Relaxed crystal structures

V2Sb2O7 (P21/c), relaxed in r2SCAN+U:
{"group": "P2_1/c", "cell": {"a": 5.522, "b": 5.448, "c": 11.853, "beta": 97.69}, "sites": [["V", "4e", 0.4836, 0.0379, 0.716], ["Sb", "4e", 0.0375, 0.7269, 0.8991], ["O", "2a", 0, 0, 0], ["O", "4e", 0.2488, 0.1849, 0.2179], ["O", "4e", 0.306, 0.6752, 0.3113], ["O", "4e", 0.4068, 0.5923, 0.0952]]}

Li2SnV2O6 (Pnma), relaxed in r2SCAN+U:
{"group": "Pnma", "cell": {"a": 9.663, "b": 9.11, "c": 5.067}, "sites": [["Li", "8d", 0.9147, 0.5917, 0.4252], ["Sn", "4c", 0.1495, 0.25, 1.0591], ["V", "8d", 0.1317, 0.5886, 1.0564], ["O", "4c", 0.7557, 0.25, 0.0976], ["O", "8d", 0.7605, 0.5766, 0.1365], ["O", "4c", 0.992, 0.25, 0.7781], ["O", "8d", 0.9785, 0.5789, 0.7855]]}

Mg2HfV2O6 (Pnma), relaxed in r2SCAN+U:
{"group": "Pnma", "cell": {"a": 10.112, "b": 8.877, "c": 5.277}, "sites": [["Mg", "8d", 0.8855, 0.5723, 0.414], ["Hf", "4c", 0.1475, 0.25, 0.0884], ["V", "8d", 0.1201, 0.5959, 0.0743], ["O", "4c", 0.7362, 0.25, 0.0651], ["O", "8d", 0.756, 0.5748, 0.0945], ["O", "4c", 1.0191, 0.25, 0.7741], ["O", "8d", 0.9859, 0.5799, 0.7522]]}

Mg2ZrV2O6 (Pnma), relaxed in r2SCAN+U:
{"group": "Pnma", "cell": {"a": 10.094, "b": 8.9, "c": 5.299}, "sites": [["Mg", "8d", 0.886, 0.5732, 0.4154], ["Zr", "4c", 0.1494, 0.25, 0.087], ["V", "8d", 0.1196, 0.595, 0.0729], ["O", "4c", 0.7366, 0.25, 0.0632], ["O", "8d", 0.7555, 0.5732, 0.0986], ["O", "4c", 1.0181, 0.25, 0.7732], ["O", "8d", 0.9868, 0.5788, 0.7516]]}

HfV4O6 (Pnma), relaxed in r2SCAN+U:
{"group": "Pnma", "cell": {"a": 10.196, "b": 8.948, "c": 5.299}, "sites": [["V", "8d", 0.8842, 0.5734, 0.4178], ["Hf", "4c", 0.1408, 0.25, 0.0856], ["V", "8d", 0.1263, 0.5929, 0.0753], ["O", "4c", 0.7366, 0.25, 0.0731], ["O", "8d", 0.7555, 0.5799, 0.0932], ["O", "4c", 0.0103, 0.25, 0.7724], ["O", "8d", 0.9871, 0.5811, 0.7672]]}

V4SiO6 (Pnma), relaxed in r2SCAN+U:
{"group": "Pnma", "cell": {"a": 9.97, "b": 8.53, "c": 5.073}, "sites": [["V", "8d", 0.883, 0.5678, 0.4173], ["Si", "4c", 0.1383, 0.25, 0.0826], ["V", "8d", 0.1271, 0.5963, 0.0694], ["O", "4c", 0.7266, 0.25, 0.1139], ["O", "8d", 0.7643, 0.5974, 0.0733], ["O", "4c", 0.0249, 0.25, 0.7998], ["O", "8d", 0.9753, 0.596, 0.7802]]}

HfV4O6 (Pnma), relaxed in r2SCAN+U:
{"group": "Pnma", "cell": {"a": 10.306, "b": 8.94, "c": 5.191}, "sites": [["V", "8d", 0.1165, 0.5775, 0.5002], ["Hf", "4c", 0.1241, 0.25, -0.0026], ["V", "8d", 0.1339, 0.5903, -0.0001], ["O", "4c", 0.2941, 0.25, 0.224], ["O", "8d", 0.2099, 0.4184, 0.7686], ["O", "4c", 0.9572, 0.25, 0.7599], ["O", "8d", 0.0408, 0.419, 0.227]]}

Mg2HfV2O6 (Pnma), relaxed in r2SCAN+U:
{"group": "Pnma", "cell": {"a": 9.977, "b": 8.955, "c": 5.288}, "sites": [["V", "8d", 0.889, 0.577, 0.4155], ["Hf", "4c", 0.1493, 0.25, 0.0903], ["Mg", "8d", 0.1214, 0.593, 0.0747], ["O", "4c", 0.744, 0.25, 0.0608], ["O", "8d", 0.7559, 0.5745, 0.0935], ["O", "4c", 0.0064, 0.25, 0.7874], ["O", "8d", 0.9844, 0.5804, 0.7717]]}

Sc2V3O6 (Pnma), relaxed in r2SCAN+U:
{"group": "Pnma", "cell": {"a": 10.228, "b": 9.218, "c": 5.174}, "sites": [["V", "8d", 0.8861, 0.5808, 0.4184], ["V", "4c", 0.1404, 0.25, 0.0866], ["Sc", "8d", 0.1239, 0.5885, 0.0788], ["O", "4c", 0.7424, 0.25, 0.0508], ["O", "8d", 0.7547, 0.5688, 0.0961], ["O", "4c", 0.0033, 0.25, 0.7689], ["O", "8d", 0.9913, 0.577, 0.7662]]}
